Relaxed structures from a DFT study of the aqueous equilibrium [BF(OH)2(H2O)] ⇌ [BF(OH)3]⁻ + H⁺

They can include metastable forms and fragments. Learned potentials proposed many of the starting structures.

A dissolved species (1 B, 1 F, 2 H and 2 O atoms, singlet), relaxed in B3LYP-D4 in a continuum of water:
6
pbc="F F F"
B 0.048 -0.013 0.296
F 0.263 -0.624 1.483
O -0.102 -0.743 -0.838
O -0.006 1.34 0.318
H -0.163 1.744 -0.55
H -0.04 -1.703 -0.708

A dissolved species (1 B, 1 F, 2 H and 2 O atoms, singlet), relaxed in B3LYP-D4 in a continuum of water:
6
pbc="F F F"
B 0.044 -0.172 0.462
F 0.165 -0.646 1.722
O -0.42 -1.051 -0.462
O 0.402 1.122 0.274
H 0.31 1.445 -0.636
H -0.5 -0.697 -1.361

A dissolved species (1 B, 1 F, 2 H and 2 O atoms, singlet), relaxed in B3LYP-D4 in a continuum of water:
6
pbc="F F F"
B -0.001 -0.012 0.043
F -0.034 -0.367 1.35
O -0.694 1.069 -0.392
O 0.726 -0.733 -0.846
H 1.191 -1.49 -0.457
H -1.188 1.532 0.302

A dissolved species (1 B, 1 F, 4 H and 3 O atoms, singlet), relaxed in B3LYP-D4 in a continuum of water:
9
pbc="F F F"
B 0.126 -0.161 0.506
F -0.767 -0.242 1.582
O 0.579 -1.383 -0.026
O -0.95 0.437 -0.692
O 1.11 0.819 0.73
H -0.124 -2.042 -0.11
H 1.84 0.763 0.097
H -1.272 1.339 -0.511
H -0.542 0.47 -1.576

A dissolved species (1 B, 1 F, 4 H and 3 O atoms, singlet), relaxed in B3LYP-D4 in a continuum of water:
9
pbc="F F F"
B -0.006 -0.271 0.577
F -0.852 -0.573 1.642
O 0.414 -1.433 -0.099
O -1.131 0.482 -0.514
O 0.905 0.75 0.913
H 1.149 -1.278 -0.709
H 1.611 0.863 0.261
H -0.921 1.417 -0.688
H -1.17 0.042 -1.381

A dissolved species with 12 outer waters (1 B, 1 F, 26 H and 14 O atoms, singlet), relaxed in B3LYP-D4 in a continuum of water:
42
pbc="F F F"
B -0.494 2.366 0.351
F -0.469 3.168 1.447
O -1.65 1.695 0.137
O 0.636 2.343 -0.392
H 0.666 1.764 -1.209
H -1.657 1.06 -0.633
O -3.925 -1.84 1.971
H -4.685 -1.747 1.377
H -3.324 -2.486 1.519
O -2.201 -3.624 0.814
H -1.503 -3.116 0.325
H -2.62 -4.188 0.147
O -1.546 -0.074 -1.825
H -2.255 -0.187 -2.477
H -0.744 0.246 -2.314
O 3.285 -0.452 0.685
H 2.485 -0.677 1.214
H 3.312 0.532 0.675
O -0.268 -2.095 -0.37
H -0.778 -1.388 -0.825
H 0.086 -1.693 0.46
O 0.858 0.819 -2.539
H 1.43 0.04 -2.305
H 1.25 1.248 -3.337
O 3.212 2.34 0.663
H 3.805 2.747 0.013
H 2.311 2.442 0.283
O 0.931 -1.23 1.957
H 0.461 -0.602 2.57
H 1.08 -2.032 2.481
O 2.178 -1.382 -1.667
H 1.361 -1.778 -1.294
H 2.654 -1.044 -0.868
O -0.363 0.499 3.573
H -0.419 0.181 4.487
H -1.302 0.525 3.245
O 1.882 2.083 -4.757
H 2.269 1.465 -5.398
H 2.611 2.682 -4.529
O -2.833 0.64 2.471
H -2.526 1.002 1.614
H -3.204 -0.252 2.262

A dissolved species with 12 outer waters (1 B, 1 F, 28 H and 15 O atoms, singlet), relaxed in B3LYP-D4 in a continuum of water:
45
pbc="F F F"
B -1.68 0.11 1.194
F -1.9 0.677 2.475
O -2.493 -1.072 1.054
O -1.865 1.136 0.207
H -1.722 0.84 -0.716
H -2.421 -1.469 0.163
O -0.186 -0.352 1.212
H 0.004 -1.24 0.756
H 0.5 0.318 0.871
O 2.85 -2.432 -0.992
H 1.911 -2.516 -0.691
H 2.794 -2.253 -1.943
O -0.31 -4.549 1.758
H -1 -4.038 2.257
H 0.398 -4.714 2.399
O -2.181 -2.977 2.943
H -2.328 -2.276 2.252
H -3.049 -3.384 3.084
O -1.313 0.413 -2.455
H -0.444 0.889 -2.484
H -1.872 0.841 -3.121
O 0.305 -2.588 -0.013
H 0.125 -3.344 0.605
H -0.45 -2.569 -0.651
O 0.97 1.865 -2.238
H 0.619 2.797 -2.192
H 1.663 1.869 -2.915
O -1.145 3.738 0.554
H -1.413 2.789 0.454
H -0.333 3.704 1.109
O -1.887 -2.081 -1.536
H -2.356 -2.633 -2.179
H -1.683 -1.229 -1.992
O 3.843 -0.308 0.407
H 4.619 0.04 -0.057
H 3.54 -1.083 -0.133
O 1.229 3.407 1.987
H 1.493 2.653 1.404
H 1.891 4.096 1.826
O 1.641 1.264 0.347
H 1.46 1.481 -0.601
H 2.487 0.745 0.358
O -0.184 4.271 -1.918
H 0.419 5.027 -1.848
H -0.544 4.137 -0.998

A dissolved species (1 B, 1 F, 3 H and 3 O atoms, charge -1, singlet), relaxed in B3LYP-D4 in a continuum of water:
8
pbc="F F F"
B -0.016 -0.034 0.013
F -0.602 -1.336 0.4
O 0.6 -0.177 -1.303
O 0.986 0.335 1.009
O -1.083 0.961 -0.031
H 1.281 -0.864 -1.292
H 0.587 0.4 1.888
H -1.754 0.716 -0.683

A dissolved species (1 B, 1 F, 3 H and 3 O atoms, charge -1, singlet), relaxed in B3LYP-D4 in a continuum of water:
8
pbc="F F F"
B -0.01 0.116 0.222
F 0.46 0.259 1.603
O 0.794 -0.995 -0.309
O -1.449 -0.14 0.213
O 0.176 1.376 -0.495
H 1.118 1.563 -0.603
H 0.55 -1.172 -1.228
H -1.638 -1.007 0.597

A dissolved species (1 B, 1 F, 3 H and 3 O atoms, charge -1, singlet), relaxed in B3LYP-D4 in a continuum of water:
8
pbc="F F F"
B 0.103 0.192 0.12
F 0.172 1.118 1.254
O 0.023 0.943 -1.131
O 1.356 -0.561 0.181
O -1.1 -0.635 0.26
H -0.862 1.315 -1.252
H 1.378 -1.232 -0.515
H -1.069 -1.141 1.083

A dissolved species with 12 outer waters (1 B, 1 F, 27 H and 15 O atoms, charge -1, singlet), relaxed in B3LYP-D4 in a continuum of water:
44
pbc="F F F"
B 0.111 -1.428 0.191
F -0.433 -2.779 0.254
O 1.018 -1.338 -0.954
O 0.835 -1.157 1.438
O -0.997 -0.485 0.034
H 1.702 -2.043 -0.95
H 0.248 -1.208 2.224
H -1.605 -0.755 -0.689
O -1.079 2.16 -0.774
H -2.038 2.288 -0.602
H -0.926 1.219 -0.509
O -0.815 -1.075 3.717
H -1.388 -0.399 3.281
H -1.387 -1.847 3.839
O 2.072 1.282 1.454
H 2.231 1.379 0.489
H 1.639 0.392 1.509
O 3.01 -3.31 -0.823
H 3.838 -3 -1.22
H 3.12 -3.163 0.15
O -0.107 -0.699 -3.368
H 0.037 0.271 -3.398
H 0.336 -0.979 -2.528
O -0.179 2.836 1.828
H 0.665 2.321 1.784
H -0.486 2.812 0.896
O -2.101 0.797 2.141
H -1.751 0.265 1.378
H -1.452 1.537 2.2
O 3.012 -2.691 1.841
H 2.189 -2.137 1.744
H 2.754 -3.43 2.412
O -2.559 -1.078 -2.22
H -1.738 -0.912 -2.752
H -3.135 -0.321 -2.405
O 2.358 1.033 -1.329
H 1.892 0.168 -1.204
H 1.782 1.52 -1.953
O 0.342 2.065 -3.056
H 0.27 2.825 -3.651
H -0.282 2.235 -2.304
O -3.702 2.144 0.255
H -3.271 1.697 1.02
H -4.029 2.985 0.608
